Relaxed structures from a DFT study of a free-standing (101) film of 8 cation layers cut from monoclinic (P21/c) ZrO2; bare

They can include metastable forms, forms that only their symmetry keeps from distorting, and reference structures, such as a clean host or a free molecule. Many lattices were held, and may come from another functional. Learned potentials proposed many of the starting structures, and made any amorphous part.

A film (32 O and 16 Zr atoms), relaxed in r2SCAN+rVV10:
48
Lattice="5.2336 0 0 0 7.9328 0 0 0 26.7" pbc="T T F"
O 1.526 1.474 6.989
O 4.07 6.485 7.203
O 3.789 3.205 7.385
Zr 0.327 0.052 7.587
Zr 5.02 4.734 7.658
O 1.379 6.26 7.684
Zr 2.537 2.265 8.604
O 4.001 0.601 8.825
O 1.095 3.668 8.829
Zr 2.851 6.688 9.131
O 1.342 0.4 9.359
O 4.24 5.173 9.42
O 3.857 2.631 10.492
O 1.662 5.69 10.519
Zr 0.263 4.21 10.841
Zr 5.014 0.872 10.86
O 3.6 7.307 11.035
O 1.256 2.446 11.163
O 0.953 7.753 12.229
O 3.983 4.655 12.254
Zr 2.4 6.35 12.432
Zr 2.827 2.856 12.516
O 4.25 1.428 12.762
O 1.304 4.532 12.766
O 1.632 1.88 13.936
O 3.921 6.707 13.932
Zr 0.211 0.45 14.182
Zr 5.016 4.889 14.266
O 1.368 6.583 14.444
O 3.57 3.485 14.469
O 3.871 0.86 15.532
O 0.983 3.93 15.664
Zr 2.398 2.433 15.838
Zr 2.88 7.029 15.857
O 1.24 0.675 16.206
O 4.281 5.55 16.179
O 3.959 2.907 17.341
O 1.625 6.067 17.28
Zr 0.236 4.552 17.566
O 1.385 2.704 17.876
O 3.714 7.571 17.869
Zr 5.154 1.042 18.098
O 3.998 4.978 19.012
Zr 2.406 6.506 19.042
Zr 2.944 3.254 19.112
O 1.174 0.101 19.312
O 1.456 4.756 19.496
O 4.143 1.832 19.711
